Relaxed structures: Im-3m Ta(100) on Im-3m Na(100)

8 cells of Ta(100) on 5 of Na(100), with [011] along [02-1]; the film is strained by +0.4% and +0.4% in the plane and −0.5% along its normal. The learned potential PET-MAD placed the film on the substrate, for up to three pairs of terminations. DFT then relaxed up to 6 Å on each side of the interface, with the rest of the substrate held and the rest of the film rigid, and the same atoms of each slab alone.

The interface (Na30Ta56), relaxed in r2SCAN+rVV10:
86
Lattice="4.1834 8.3667 0 -8.3667 4.1834 0 0 0 35.84" pbc="T T F"
Na -2.087 2.096 6.978
Na -6.27 6.28 6.978
Na -2.087 6.28 6.978
Na 2.096 6.28 6.978
Na -2.087 10.463 6.978
Na 0.001 0.002 9.134
Na -4.182 4.185 9.134
Na 0.001 4.185 9.134
Na -4.182 8.369 9.134
Na 0.001 8.368 9.134
Na -2.09 2.092 11.203
Na -6.273 6.276 11.203
Na -2.09 6.276 11.203
Na 2.094 6.276 11.203
Na -2.09 10.459 11.203
Na -4.415 4.545 13.547
Na -4.268 8.382 13.485
Na -3.814 12.348 13.562
Na -0.018 3.368 13.673
Na 0.009 9.44 13.757
Na -1.613 6.327 14.404
Na 1.674 6.591 14.382
Na -2.558 3.712 16.696
Na -6.662 5.87 16.669
Na -1.53 11.075 16.659
Na 2.729 9.031 16.779
Na -4.555 10.018 16.834
Na 0.599 4.763 16.946
Na -3.622 6.902 16.958
Na -0.421 7.984 17.054
Ta -0.452 2.711 19.388
Ta -4.631 4.74 19.375
Ta -1.513 5.762 19.388
Ta 1.73 6.87 19.389
Ta -5.682 7.961 19.407
Ta -2.542 9.081 19.404
Ta 0.598 10.124 19.387
Ta -3.534 12.118 19.372
Ta -0.431 7.941 20.745
Ta 0.608 4.806 20.825
Ta -6.709 5.849 20.833
Ta -3.574 6.894 20.784
Ta 2.705 8.991 20.814
Ta -2.529 3.756 20.877
Ta -4.613 10.041 20.86
Ta -1.481 11.088 20.887
Ta -0.427 2.703 22.483
Ta -4.62 4.821 22.492
Ta -1.482 5.869 22.451
Ta 1.649 6.912 22.454
Ta -5.661 7.931 22.468
Ta -2.516 8.972 22.462
Ta 0.614 10.016 22.477
Ta -3.578 12.141 22.495
Ta -2.526 3.76 24.131
Ta 0.612 4.806 24.131
Ta -6.709 5.851 24.131
Ta -3.572 6.897 24.131
Ta -0.434 7.943 24.131
Ta 2.703 8.989 24.131
Ta -4.618 10.035 24.131
Ta -1.48 11.081 24.131
Ta -0.435 2.713 25.801
Ta -4.619 4.805 25.801
Ta -1.481 5.851 25.801
Ta 1.656 6.897 25.801
Ta -5.665 7.942 25.801
Ta -2.527 8.988 25.801
Ta 0.61 10.034 25.801
Ta -3.573 12.126 25.801
Ta -2.53 3.76 27.463
Ta 0.608 4.805 27.463
Ta -6.713 5.851 27.463
Ta -3.576 6.897 27.463
Ta -0.438 7.943 27.463
Ta 2.699 8.989 27.463
Ta -4.622 10.035 27.463
Ta -1.484 11.08 27.463
Ta -0.44 2.715 28.892
Ta -4.624 4.806 28.892
Ta -1.486 5.852 28.892
Ta 1.651 6.898 28.892
Ta -5.67 7.944 28.892
Ta -2.532 8.99 28.892
Ta 0.606 10.036 28.892
Ta -3.578 12.127 28.892

The strained slab of Im-3m Ta(100) alone (Ta56), relaxed in r2SCAN+rVV10:
56
Lattice="4.1834 8.3667 0 -8.3667 4.1834 0 0 0 23.04" pbc="T T F"
Ta -0.437 2.714 6.781
Ta -4.62 4.806 6.781
Ta -1.483 5.852 6.781
Ta 1.655 6.897 6.781
Ta -5.666 7.943 6.781
Ta -2.528 8.989 6.781
Ta 0.609 10.035 6.781
Ta -3.574 12.127 6.781
Ta -2.527 3.759 8.209
Ta 0.611 4.805 8.209
Ta -6.71 5.851 8.209
Ta -3.573 6.897 8.209
Ta -0.435 7.943 8.209
Ta 2.702 8.989 8.209
Ta -4.619 10.034 8.209
Ta -1.481 11.08 8.209
Ta -0.434 2.713 9.841
Ta -4.617 4.805 9.841
Ta -1.48 5.851 9.841
Ta 1.658 6.896 9.841
Ta -5.663 7.942 9.841
Ta -2.526 8.988 9.841
Ta 0.612 10.034 9.841
Ta -3.571 12.126 9.841
Ta -2.525 3.759 11.516
Ta 0.613 4.805 11.516
Ta -6.708 5.85 11.516
Ta -3.571 6.896 11.516
Ta -0.433 7.942 11.516
Ta 2.704 8.988 11.516
Ta -4.617 10.034 11.516
Ta -1.479 11.08 11.516
Ta -0.434 2.712 13.185
Ta -4.618 4.804 13.185
Ta -1.48 5.85 13.185
Ta 1.657 6.895 13.185
Ta -5.664 7.941 13.185
Ta -2.526 8.987 13.185
Ta 0.612 10.033 13.185
Ta -3.572 12.125 13.185
Ta -2.529 3.758 14.848
Ta 0.609 4.804 14.848
Ta -6.712 5.85 14.848
Ta -3.575 6.896 14.848
Ta -0.437 7.942 14.848
Ta 2.7 8.988 14.848
Ta -4.621 10.034 14.848
Ta -1.483 11.079 14.848
Ta -0.439 2.714 16.276
Ta -4.623 4.805 16.276
Ta -1.485 5.851 16.276
Ta 1.652 6.897 16.276
Ta -5.668 7.943 16.276
Ta -2.531 8.989 16.276
Ta 0.607 10.035 16.276
Ta -3.577 12.126 16.276
